Relaxed structures from a DFT study of Ge on Si's site at the double Shockley stacking fault (6,2) on (0001) in SiC (P63mc); 4H polytype

They can include metastable forms, forms that only their symmetry keeps from distorting, and reference structures, such as a clean host or a free molecule. Many lattices were held, and may come from another functional. Learned potentials proposed many of the starting structures, and made any amorphous part.

A periodic cell with the fault and a point defect at one site (144 C, 1 Ge and 143 Si atoms), relaxed in r2SCAN:
288
Lattice="9.2277 -5.3276 0 0 10.6552 0 -1.538 0.8879 30.1994" pbc="T T T"
Si 4.615 -2.664 0.009
Si 7.691 -2.664 0.009
Si 0.001 0 0.009
Si 3.077 0 0.009
Si 6.153 0 0.009
Si 1.539 2.664 0.009
Si 4.615 2.664 0.009
Si 7.69 2.664 0.009
Si 0.001 5.328 0.009
Si 3.077 5.328 0.009
Si 6.152 5.328 0.009
Si 1.539 7.991 0.009
C 4.615 -2.665 1.895
C 7.691 -2.665 1.895
C 0.001 -0.001 1.895
C 3.077 -0.001 1.895
C 6.153 -0.001 1.895
C 1.539 2.663 1.895
C 4.615 2.663 1.895
C 7.691 2.663 1.895
C 0.001 5.327 1.895
C 3.077 5.327 1.895
C 6.153 5.327 1.895
C 1.539 7.991 1.895
Si 7.691 -4.44 2.526
Si 3.077 -1.777 2.526
Si 6.153 -1.777 2.526
Si 1.539 0.887 2.526
Si 4.615 0.887 2.526
Si 7.691 0.887 2.526
Si 0.001 3.551 2.526
Si 3.077 3.551 2.526
Si 6.153 3.551 2.526
Si 1.539 6.215 2.527
Si 4.615 6.215 2.526
Si 0.001 8.879 2.526
C 7.691 -4.441 4.418
C 3.077 -1.777 4.418
C 6.153 -1.777 4.418
C 1.539 0.887 4.418
C 4.615 0.887 4.418
C 7.691 0.887 4.418
C 0.001 3.551 4.418
C 3.077 3.551 4.418
C 6.153 3.55 4.418
C 1.539 6.214 4.418
C 4.615 6.214 4.418
C 0.001 8.878 4.418
Si 4.615 -2.665 5.043
Si 7.691 -2.665 5.043
Si 0.001 -0.001 5.043
Si 3.077 -0.001 5.042
Si 6.153 -0.001 5.043
Si 1.539 2.663 5.043
Si 4.615 2.663 5.043
Si 7.691 2.663 5.043
Si 0.001 5.327 5.043
Si 3.077 5.326 5.043
Si 6.153 5.326 5.043
Si 1.539 7.99 5.043
C 4.614 -2.665 6.928
C 7.69 -2.665 6.928
C 0 -0.001 6.928
C 3.076 -0.001 6.928
C 6.152 -0.001 6.928
C 1.538 2.663 6.928
C 4.614 2.663 6.928
C 7.69 2.663 6.928
C 0 5.327 6.928
C 3.076 5.327 6.928
C 6.152 5.327 6.928
C 1.539 7.99 6.928
Si 6.152 -3.553 7.56
Si 1.538 -0.889 7.56
Si 4.614 -0.889 7.56
Si 7.69 -0.889 7.56
Si 0.001 1.775 7.56
Si 3.076 1.775 7.56
Si 6.152 1.775 7.56
Si 1.538 4.439 7.56
Si 4.614 4.439 7.56
Si 7.69 4.439 7.56
Si 0.001 7.102 7.56
Si 3.076 7.102 7.56
C 6.152 -3.553 9.452
C 1.538 -0.889 9.452
C 4.614 -0.889 9.452
C 7.69 -0.889 9.452
C 0 1.775 9.452
C 3.076 1.775 9.452
C 6.152 1.775 9.452
C 1.538 4.439 9.452
C 4.614 4.439 9.452
C 7.69 4.439 9.452
C 0 7.102 9.452
C 3.076 7.102 9.452
Si 4.614 -2.665 10.077
Si 7.69 -2.665 10.076
Si 0 -0.001 10.077
Si 3.076 -0.001 10.077
Si 6.152 -0.001 10.077
Si 1.538 2.663 10.077
Si 4.614 2.663 10.076
Si 7.69 2.663 10.077
Si 0 5.327 10.077
Si 3.076 5.327 10.077
Si 6.152 5.326 10.077
Si 1.538 7.99 10.076
C 4.615 -2.665 11.963
C 7.691 -2.665 11.962
C 0 -0.001 11.963
C 3.076 -0.001 11.963
C 6.152 -0.001 11.963
C 1.538 2.663 11.963
C 4.613 2.662 11.962
C 7.69 2.663 11.963
C 0 5.327 11.963
C 3.076 5.327 11.963
C 6.152 5.327 11.964
C 1.538 7.991 11.962
Si 7.69 -4.441 12.59
Si 3.076 -1.777 12.59
Si 6.153 -1.777 12.589
Si 1.538 0.887 12.59
Si 4.614 0.887 12.59
Si 7.69 0.887 12.591
Si 0 3.551 12.59
Si 3.076 3.551 12.59
Si 6.151 3.55 12.589
Si 1.538 6.216 12.589
Si 4.614 6.215 12.591
Si 0 8.878 12.59
C 7.69 -4.441 14.477
C 3.077 -1.776 14.477
C 6.155 -1.778 14.475
C 1.538 0.887 14.477
C 4.614 0.887 14.477
C 7.69 0.887 14.478
C 6.15 3.55 14.475
C 0.001 3.551 14.477
C 3.076 3.551 14.477
C 1.538 6.218 14.475
C 4.614 6.215 14.478
C 0 8.879 14.477
Si 6.153 -3.553 15.104
Si 1.539 -0.889 15.104
Si 4.618 -0.891 15.1
Si 7.691 -0.889 15.104
Si 0.001 1.775 15.104
Si 3.076 1.775 15.104
Si 6.151 1.774 15.104
Si 1.538 4.443 15.1
Si 4.613 4.438 15.104
Si 7.687 4.437 15.1
Si 0 7.104 15.104
Si 3.076 7.104 15.104
C 6.154 -3.554 16.992
C 1.539 -0.887 16.992
C 4.621 -0.892 16.984
C 7.693 -0.889 16.992
C 0.001 1.775 16.992
C 3.076 1.775 16.992
C 6.151 1.774 16.992
C 1.539 4.447 16.984
C 4.612 4.439 16.992
C 7.684 4.435 16.984
C 0 7.105 16.992
C 3.077 7.105 16.992
Si 4.617 -2.666 17.618
Si 7.691 -2.665 17.62
Si 3.086 -0.006 17.608
Si 6.155 -0.002 17.618
Si 1.538 2.675 17.608
Si 4.613 2.663 17.62
Si 7.688 2.662 17.618
Si 0.001 5.33 17.618
Si 3.076 5.33 17.618
Si 6.15 5.326 17.618
Si 1.539 7.992 17.62
Si -0.009 10.649 17.608
C 7.692 -2.665 19.508
C 3.133 -0.033 19.484
C 6.161 -0.003 19.507
C 1.538 2.73 19.484
C 4.612 2.663 19.508
C 7.683 2.658 19.506
C -0.002 5.338 19.506
C 3.078 5.337 19.507
C 6.143 5.325 19.506
C 1.538 7.994 19.508
C 4.622 7.985 19.507
C -0.057 10.623 19.484
Si 6.154 -1.777 20.134
Ge 1.538 0.888 20.134
Si 4.629 0.885 20.133
Si 7.69 0.888 20.133
Si -0.005 3.567 20.133
Si 3.081 3.566 20.133
Si 6.149 3.551 20.134
Si 1.538 6.219 20.134
Si 4.614 6.216 20.133
Si 7.675 6.213 20.133
Si -0.01 8.868 20.133
Si 3.086 8.868 20.133
C 7.69 -4.439 22.021
C 3.075 -1.775 22.022
C 6.151 -1.775 22.022
C 4.613 0.889 22.022
C 7.689 0.889 22.021
C -0.001 3.553 22.021
C 3.075 3.552 22.021
C 6.152 3.553 22.022
C 1.537 6.216 22.022
C 4.613 6.216 22.021
C 0 8.881 22.022
C 1.537 0.889 22.092
Si 6.151 -3.551 22.654
Si 4.613 -0.887 22.654
Si 7.689 -0.887 22.654
Si -0.007 1.78 22.668
Si 3.081 1.78 22.668
Si 6.152 1.777 22.654
Si 1.537 4.44 22.654
Si 4.614 4.441 22.654
Si 7.689 4.441 22.654
Si -0.001 7.104 22.654
Si 3.076 7.104 22.654
Si 1.537 9.761 22.668
C 6.151 -3.551 24.547
C 4.613 -0.887 24.548
C 7.689 -0.886 24.547
C 6.152 1.777 24.547
C 1.538 4.44 24.548
C 4.614 4.441 24.547
C 7.69 4.441 24.548
C -0.001 7.104 24.547
C 3.076 7.104 24.547
C -0.005 1.78 24.557
C 3.08 1.779 24.557
C 1.538 9.763 24.557
Si 7.688 -4.439 25.176
Si 3.077 -1.777 25.176
Si 6.151 -1.775 25.172
Si 1.538 0.889 25.175
Si 4.616 0.889 25.176
Si 7.69 0.889 25.172
Si -0.001 3.555 25.176
Si 3.077 3.554 25.176
Si 6.152 3.553 25.172
Si 1.538 6.216 25.172
Si 4.614 6.216 25.172
Si -0.001 8.878 25.176
C 7.689 -4.439 27.061
C 3.077 -1.776 27.061
C 6.152 -1.775 27.059
C 1.538 0.889 27.061
C 4.615 0.888 27.061
C 7.69 0.889 27.059
C 0 3.554 27.061
C 3.076 3.554 27.061
C 6.152 3.552 27.059
C 1.538 6.217 27.059
C 4.614 6.216 27.059
C -0.001 8.88 27.061
Si 4.615 -2.664 27.692
Si 7.69 -2.663 27.692
Si 0 0.001 27.692
Si 3.076 0.001 27.692
Si 6.153 0 27.692
Si 1.538 2.665 27.692
Si 4.614 2.665 27.692
Si 7.689 2.664 27.692
Si 0 5.329 27.692
Si 3.076 5.329 27.692
Si 6.151 5.328 27.692
Si 1.538 7.992 27.692
C 4.615 -2.664 29.584
C 7.691 -2.664 29.584
C 0.001 0 29.584
C 3.077 0 29.584
C 6.153 0 29.584
C 1.539 2.664 29.584
C 4.614 2.664 29.584
C 7.69 2.664 29.584
C 0.001 5.328 29.584
C 3.077 5.328 29.584
C 6.152 5.328 29.584
C 1.539 7.992 29.584

A periodic cell with the fault and a point defect at one site (144 C, 1 Ge and 143 Si atoms), relaxed in r2SCAN:
288
Lattice="9.2277 -5.3276 0 0 10.6552 0 -1.538 0.8879 30.1994" pbc="T T T"
Si 4.617 -2.665 0.004
Si 7.691 -2.664 0.005
Si 6.155 -0.001 0.004
Si 4.613 2.664 0.006
Si 7.687 2.663 0.004
Si 0 5.331 0.004
Si 3.076 5.331 0.004
Si 6.149 5.326 0.004
Si 1.538 7.993 0.006
C 7.693 -2.665 1.893
C 3.133 -0.032 1.868
C 6.162 -0.004 1.891
C 1.538 2.73 1.868
C 4.612 2.662 1.893
C 7.683 2.658 1.892
C -0.001 5.338 1.892
C 3.078 5.338 1.892
C 6.143 5.324 1.892
C 1.539 7.995 1.893
C 4.623 7.985 1.891
C -0.056 10.623 1.868
Si 6.156 -1.778 2.525
Ge 1.539 0.889 2.525
Si 4.629 0.884 2.523
Si 7.69 0.888 2.524
Si -0.003 3.567 2.523
Si 3.08 3.567 2.523
Si 6.149 3.55 2.525
Si 1.539 6.219 2.525
Si 4.614 6.216 2.524
Si 7.676 6.212 2.523
Si -0.01 8.869 2.523
Si 3.088 8.869 2.523
C 7.691 -4.441 4.418
C 3.078 -1.775 4.418
C 6.154 -1.777 4.418
C 4.615 0.887 4.418
C 7.691 0.888 4.418
C 0.002 3.552 4.418
C 3.076 3.552 4.418
C 6.152 3.551 4.418
C 1.539 6.216 4.418
C 4.615 6.215 4.418
C 0 8.88 4.417
C 1.539 0.888 4.488
Si 4.616 -2.664 5.044
Si 7.691 -2.664 5.043
Si 6.153 -0.001 5.044
Si 4.614 2.663 5.043
Si 7.69 2.664 5.044
Si 0.001 5.328 5.044
Si 3.076 5.328 5.044
Si 6.152 5.327 5.044
Si 1.539 7.993 5.043
Si 3.083 -0.004 5.059
Si 1.539 2.671 5.059
Si -0.006 10.652 5.058
C 4.615 -2.664 6.931
C 7.691 -2.664 6.93
C 3.081 -0.003 6.941
C 6.153 -0.001 6.931
C 1.538 2.669 6.941
C 4.614 2.664 6.93
C 7.689 2.664 6.931
C 0.001 5.329 6.931
C 3.076 5.329 6.931
C 6.152 5.327 6.931
C 1.538 7.992 6.93
C -0.004 10.653 6.941
Si 6.153 -3.552 7.562
Si 1.538 -0.889 7.566
Si 4.617 -0.889 7.567
Si 7.691 -0.888 7.562
Si 0 1.776 7.566
Si 3.077 1.776 7.566
Si 6.152 1.775 7.562
Si 1.538 4.443 7.567
Si 4.614 4.44 7.562
Si 7.687 4.438 7.567
Si 0 7.104 7.562
Si 3.077 7.104 7.562
C 6.153 -3.552 9.455
C 1.538 -0.888 9.457
C 4.616 -0.889 9.458
C 7.691 -0.888 9.455
C 0 1.776 9.458
C 3.077 1.776 9.458
C 6.152 1.776 9.455
C 1.538 4.442 9.458
C 4.614 4.44 9.455
C 7.688 4.439 9.458
C 0 7.104 9.455
C 3.077 7.104 9.455
Si 4.615 -2.665 10.081
Si 7.69 -2.664 10.081
Si 0 -0.001 10.082
Si 3.077 -0.001 10.082
Si 6.153 0 10.081
Si 1.538 2.664 10.081
Si 4.614 2.664 10.081
Si 7.69 2.663 10.081
Si 0 5.328 10.081
Si 3.077 5.328 10.081
Si 6.151 5.327 10.081
Si 1.538 7.991 10.081
C 4.615 -2.664 11.968
C 7.69 -2.664 11.967
C 0.001 0 11.968
C 3.077 0 11.968
C 6.153 0 11.968
C 1.539 2.664 11.968
C 4.615 2.664 11.968
C 7.69 2.663 11.968
C 0 5.328 11.968
C 3.077 5.328 11.968
C 6.152 5.328 11.968
C 1.539 7.991 11.967
Si 7.69 -4.44 12.594
Si 3.077 -1.776 12.594
Si 6.153 -1.776 12.594
Si 1.539 0.888 12.595
Si 4.615 0.888 12.594
Si 7.69 0.888 12.595
Si 0.001 3.552 12.594
Si 3.077 3.552 12.594
Si 6.152 3.552 12.595
Si 1.539 6.215 12.594
Si 4.615 6.215 12.595
Si 0.001 8.879 12.594
C 7.691 -4.44 14.481
C 3.077 -1.776 14.482
C 6.153 -1.776 14.481
C 1.539 0.888 14.482
C 4.615 0.888 14.481
C 7.69 0.888 14.482
C 0.001 3.551 14.481
C 3.077 3.552 14.481
C 6.152 3.552 14.482
C 1.539 6.215 14.481
C 4.615 6.215 14.482
C 0.001 8.879 14.481
Si 6.153 -3.552 15.108
Si 1.539 -0.888 15.108
Si 4.615 -0.888 15.108
Si 7.691 -0.888 15.108
Si 0.001 1.776 15.108
Si 3.077 1.776 15.108
Si 6.152 1.776 15.108
Si 1.539 4.44 15.108
Si 4.614 4.44 15.108
Si 7.69 4.439 15.108
Si 0.001 7.103 15.108
Si 3.077 7.103 15.108
C 6.152 -3.552 16.995
C 1.538 -0.888 16.995
C 4.614 -0.888 16.995
C 7.69 -0.888 16.995
C 0.001 1.776 16.995
C 3.076 1.776 16.995
C 6.152 1.776 16.995
C 1.539 4.44 16.995
C 4.614 4.44 16.995
C 7.69 4.44 16.995
C 0.001 7.104 16.995
C 3.076 7.104 16.995
Si 4.614 -2.664 17.621
Si 7.69 -2.664 17.621
Si 0 0 17.621
Si 3.076 0 17.621
Si 6.152 0 17.621
Si 1.538 2.664 17.621
Si 4.614 2.664 17.621
Si 7.69 2.664 17.621
Si 0 5.328 17.621
Si 3.076 5.328 17.621
Si 6.152 5.328 17.621
Si 1.538 7.992 17.621
C 4.614 -2.663 19.508
C 7.689 -2.663 19.508
C 0 0.001 19.508
C 3.075 0.001 19.508
C 6.151 0.001 19.508
C 1.538 2.665 19.508
C 4.613 2.665 19.508
C 7.689 2.665 19.508
C 0 5.328 19.507
C 3.076 5.329 19.508
C 6.152 5.329 19.508
C 1.538 7.992 19.508
Si 7.689 -4.439 20.134
Si 3.075 -1.775 20.133
Si 6.151 -1.775 20.134
Si 1.537 0.889 20.134
Si 4.613 0.889 20.133
Si 7.689 0.889 20.133
Si -0.001 3.553 20.134
Si 3.075 3.553 20.134
Si 6.151 3.553 20.133
Si 1.537 6.216 20.133
Si 4.613 6.217 20.133
Si -0.001 8.88 20.133
C 7.689 -4.438 22.02
C 3.075 -1.774 22.019
C 6.151 -1.775 22.02
C 1.537 0.889 22.02
C 4.612 0.889 22.019
C 7.689 0.889 22.019
C -0.001 3.553 22.02
C 3.075 3.553 22.02
C 6.151 3.553 22.019
C 1.537 6.217 22.019
C 4.613 6.217 22.019
C -0.001 8.881 22.019
Si 6.151 1.777 22.65
Si 3.075 7.105 22.65
Si 6.151 -3.55 22.651
Si 1.537 -0.887 22.651
Si 4.613 -0.887 22.651
Si 7.689 -0.887 22.651
Si -0.001 1.777 22.651
Si 3.075 1.777 22.651
Si 1.537 4.441 22.651
Si 4.612 4.441 22.651
Si 7.689 4.441 22.651
Si -0.001 7.105 22.651
C 6.151 -3.55 24.543
C 1.537 -0.887 24.543
C 4.613 -0.887 24.543
C 7.689 -0.886 24.543
C -0.001 1.777 24.544
C 3.075 1.777 24.543
C 6.151 1.777 24.541
C 1.537 4.441 24.543
C 4.612 4.441 24.543
C 7.688 4.441 24.543
C -0.001 7.105 24.543
C 3.075 7.105 24.541
Si 7.689 -4.438 25.168
Si 3.075 -1.775 25.166
Si 6.151 -1.774 25.168
Si 1.537 0.889 25.168
Si 4.614 0.89 25.167
Si 7.688 0.89 25.167
Si -0.001 3.553 25.168
Si 3.075 3.553 25.168
Si 6.15 3.552 25.167
Si 1.537 6.218 25.167
Si 4.612 6.217 25.167
Si -0.001 8.881 25.168
C 7.688 -4.439 27.055
C 3.076 -1.776 27.052
C 6.151 -1.775 27.054
C 1.538 0.888 27.054
C 4.615 0.889 27.052
C 7.688 0.89 27.052
C -0.001 3.554 27.054
C 3.075 3.553 27.054
C 6.151 3.551 27.052
C 1.538 6.218 27.052
C 4.612 6.216 27.052
C -0.001 8.881 27.054
Si 4.614 -2.664 27.686
Si 7.689 -2.663 27.686
Si 0 0.001 27.686
Si 3.079 -0.001 27.682
Si 6.152 0.001 27.686
Si 1.538 2.665 27.686
Si 4.613 2.664 27.686
Si 7.689 2.666 27.686
Si -0.001 5.332 27.682
Si 3.075 5.329 27.686
Si 6.148 5.327 27.682
Si 1.538 7.993 27.686
C 4.615 -2.665 29.579
C 7.69 -2.663 29.579
C 0 0.001 29.58
C 3.083 -0.004 29.571
C 6.154 0 29.579
C 1.537 2.664 29.579
C 4.612 2.662 29.579
C 7.689 2.667 29.579
C 0 5.336 29.571
C 3.074 5.328 29.579
C 6.145 5.324 29.571
C 1.539 7.994 29.579
Si 1.548 0.883 30.193
Si 0 3.563 30.193
Si 7.68 6.211 30.193

A periodic cell with the fault and a point defect at one site (144 C, 1 Ge and 143 Si atoms), relaxed in r2SCAN:
288
Lattice="9.2277 -5.3276 0 0 10.6552 0 -1.538 0.8879 30.1994" pbc="T T T"
Si 4.617 -2.664 0.006
Si 7.685 -2.649 0.005
Ge 0.001 0.001 0.013
Si 3.091 -0.001 0.005
Si 6.153 0.001 0.006
Si 1.544 2.678 0.005
Si 4.613 2.663 0.006
Si 7.681 2.653 0.005
Si 0.001 5.331 0.006
Si 3.077 5.329 0.006
Si 6.138 5.326 0.005
Si 1.548 7.981 0.005
C 4.615 -2.663 1.894
C 7.691 -2.664 1.894
C 3.077 0.001 1.894
C 6.153 0 1.894
C 1.539 2.664 1.894
C 4.615 2.664 1.894
C 7.692 2.664 1.894
C 0.001 5.328 1.894
C 3.077 5.328 1.894
C 6.153 5.328 1.894
C 1.539 7.992 1.894
C 0.001 0 1.967
Si 7.684 -4.436 2.542
Si 3.077 -1.775 2.526
Si 6.153 -1.775 2.527
Si 1.546 0.892 2.542
Si 4.616 0.888 2.526
Si 7.691 0.888 2.527
Si 0.001 3.552 2.526
Si 3.078 3.552 2.526
Si 6.153 3.552 2.527
Si 1.539 6.216 2.527
Si 4.615 6.216 2.527
Si 0.002 8.872 2.542
C 7.686 -4.437 4.43
C 3.077 -1.775 4.42
C 6.153 -1.775 4.42
C 1.544 0.891 4.43
C 4.616 0.888 4.42
C 7.691 0.888 4.42
C 0.001 3.551 4.42
C 3.078 3.552 4.42
C 6.154 3.552 4.42
C 1.539 6.215 4.42
C 4.614 6.216 4.42
C 0.001 8.875 4.43
Si 4.615 -2.663 5.045
Si 7.69 -2.662 5.048
Si 0.001 0 5.047
Si 3.079 0 5.048
Si 6.153 0 5.045
Si 1.54 2.666 5.048
Si 4.615 2.664 5.045
Si 7.69 2.662 5.048
Si 0.001 5.327 5.045
Si 3.077 5.328 5.045
Si 6.151 5.328 5.048
Si 1.54 7.99 5.048
C 4.615 -2.664 6.931
C 7.69 -2.662 6.933
C 0 0 6.933
C 3.077 0 6.933
C 6.152 0 6.931
C 1.538 2.665 6.933
C 4.614 2.664 6.931
C 7.689 2.663 6.933
C 0 5.328 6.931
C 3.076 5.328 6.931
C 6.151 5.327 6.933
C 1.539 7.991 6.933
Si 6.152 -3.552 7.563
Si 1.539 -0.888 7.564
Si 4.615 -0.888 7.564
Si 7.69 -0.887 7.564
Si 0 1.777 7.564
Si 3.076 1.776 7.564
Si 6.151 1.776 7.564
Si 1.538 4.441 7.564
Si 4.614 4.439 7.564
Si 7.69 4.44 7.564
Si 0 7.104 7.564
Si 3.077 7.103 7.564
C 6.152 -3.552 9.455
C 1.538 -0.888 9.456
C 4.615 -0.888 9.456
C 7.69 -0.887 9.455
C 0 1.776 9.456
C 3.076 1.776 9.456
C 6.151 1.776 9.456
C 1.538 4.44 9.456
C 4.614 4.439 9.456
C 7.69 4.44 9.456
C 0 7.104 9.456
C 3.077 7.103 9.456
Si 4.614 -2.664 10.081
Si 7.69 -2.663 10.08
Si 0 0 10.081
Si 3.076 0 10.08
Si 6.152 0 10.081
Si 1.538 2.664 10.08
Si 4.614 2.664 10.081
Si 7.69 2.664 10.08
Si 0 5.328 10.081
Si 3.076 5.328 10.081
Si 6.152 5.328 10.08
Si 1.539 7.991 10.08
C 4.615 -2.664 11.967
C 7.69 -2.664 11.967
C 0 0 11.967
C 3.076 0 11.967
C 6.152 0 11.967
C 1.538 2.664 11.967
C 4.614 2.664 11.967
C 7.69 2.664 11.967
C 0 5.327 11.967
C 3.077 5.327 11.967
C 6.152 5.327 11.967
C 1.538 7.991 11.967
Si 7.69 -4.44 12.594
Si 3.077 -1.776 12.593
Si 6.152 -1.776 12.593
Si 1.539 0.888 12.594
Si 4.614 0.888 12.593
Si 7.69 0.888 12.594
Si 0 3.551 12.593
Si 3.076 3.551 12.594
Si 6.152 3.551 12.594
Si 1.539 6.215 12.593
Si 4.614 6.215 12.594
Si 0.001 8.879 12.594
C 7.69 -4.44 14.481
C 3.076 -1.776 14.48
C 6.153 -1.776 14.48
C 1.538 0.888 14.481
C 4.614 0.888 14.48
C 7.69 0.888 14.481
C 0.001 3.551 14.48
C 3.077 3.551 14.481
C 6.152 3.552 14.481
C 1.539 6.215 14.48
C 4.615 6.215 14.481
C 0.001 8.879 14.481
Si 6.152 -3.552 15.107
Si 1.539 -0.888 15.107
Si 4.614 -0.888 15.106
Si 7.69 -0.888 15.107
Si 0 1.776 15.107
Si 3.076 1.776 15.107
Si 6.152 1.776 15.107
Si 1.538 4.439 15.106
Si 4.614 4.439 15.107
Si 7.69 4.44 15.107
Si 0.001 7.103 15.107
Si 3.076 7.103 15.107
C 6.152 -3.552 16.994
C 1.538 -0.888 16.994
C 4.614 -0.888 16.993
C 7.69 -0.888 16.993
C 0 1.776 16.994
C 3.076 1.776 16.994
C 6.152 1.776 16.993
C 1.539 4.439 16.993
C 4.615 4.44 16.994
C 7.69 4.44 16.994
C 0 7.104 16.994
C 3.077 7.103 16.993
Si 4.614 -2.664 17.62
Si 7.69 -2.664 17.62
Si 0 0 17.62
Si 3.076 0 17.619
Si 6.152 0 17.619
Si 1.538 2.664 17.62
Si 4.614 2.664 17.619
Si 7.69 2.664 17.62
Si 0.001 5.328 17.619
Si 3.076 5.328 17.62
Si 6.152 5.328 17.62
Si 1.539 7.991 17.619
C 4.614 -2.663 19.506
C 7.69 -2.663 19.507
C 0 0.001 19.507
C 3.075 0.001 19.506
C 6.152 0.001 19.506
C 1.538 2.665 19.506
C 4.614 2.665 19.506
C 7.689 2.665 19.506
C 0 5.328 19.506
C 3.076 5.328 19.506
C 6.152 5.328 19.507
C 1.538 7.992 19.506
Si 7.689 -4.439 20.133
Si 3.076 -1.775 20.132
Si 6.151 -1.775 20.132
Si 1.538 0.889 20.132
Si 4.613 0.889 20.132
Si 7.689 0.889 20.132
Si 0 3.553 20.132
Si 3.076 3.553 20.132
Si 6.151 3.553 20.133
Si 1.538 6.216 20.132
Si 4.614 6.216 20.133
Si 0 8.88 20.132
C 7.689 -4.438 22.019
C 3.075 -1.774 22.017
C 6.151 -1.775 22.018
C 1.537 0.889 22.018
C 4.613 0.889 22.017
C 7.689 0.889 22.017
C -0.001 3.553 22.019
C 3.075 3.553 22.017
C 6.151 3.553 22.019
C 1.537 6.217 22.017
C 4.613 6.217 22.019
C -0.001 8.881 22.018
Si 1.537 -0.887 22.649
Si 4.613 -0.886 22.648
Si 7.689 -0.886 22.649
Si 3.075 1.778 22.649
Si 6.151 1.777 22.648
Si 1.538 4.441 22.648
Si 4.613 4.441 22.649
Si -0.001 7.104 22.649
Si 3.075 7.105 22.648
Si 6.151 -3.55 22.651
Si -0.001 1.777 22.65
Si 7.689 4.441 22.65
C 6.151 -3.55 24.543
C 1.537 -0.887 24.541
C 4.612 -0.886 24.54
C 7.689 -0.886 24.541
C -0.001 1.777 24.543
C 3.076 1.778 24.54
C 6.151 1.776 24.54
C 1.539 4.442 24.54
C 4.613 4.441 24.541
C 7.689 4.441 24.543
C -0.001 7.104 24.54
C 3.074 7.106 24.54
Si 7.69 -4.438 25.171
Si 3.075 -1.774 25.166
Si 6.15 -1.773 25.164
Si 1.54 0.89 25.164
Si 4.613 0.889 25.165
Si 7.689 0.889 25.166
Si 0.001 3.555 25.164
Si 3.076 3.553 25.166
Si 6.151 3.551 25.164
Si 1.538 6.217 25.165
Si 4.611 6.218 25.164
Si 0 8.879 25.164
C 6.149 -1.772 27.048
C 1.542 0.89 27.048
C 6.151 3.549 27.049
C 0.003 3.556 27.048
C 4.61 6.218 27.048
C 0.001 8.876 27.049
C 7.69 -4.438 27.063
C 3.077 -1.775 27.053
C 4.614 0.889 27.052
C 7.69 0.889 27.054
C 3.076 3.553 27.053
C 1.538 6.217 27.052
Si 4.615 -2.663 27.685
Si 7.69 -2.651 27.676
Si 0.01 -0.005 27.676
Si 3.078 0.001 27.685
Si 6.151 0.003 27.685
Si 1.538 2.665 27.684
Si 4.613 2.663 27.685
Si 7.69 2.665 27.685
Si 0.001 5.331 27.685
Si 3.074 5.328 27.685
Si 6.142 5.323 27.676
Si 1.54 7.991 27.685
C 4.617 -2.664 29.579
C 7.69 -2.599 29.558
C 0.056 -0.031 29.558
C 3.086 -0.001 29.579
C 6.15 0.01 29.579
C 1.537 2.663 29.579
C 4.608 2.658 29.579
C 7.69 2.667 29.579
C 0.003 5.338 29.579
C 3.068 5.326 29.579
C 6.097 5.297 29.558
C 1.545 7.986 29.579
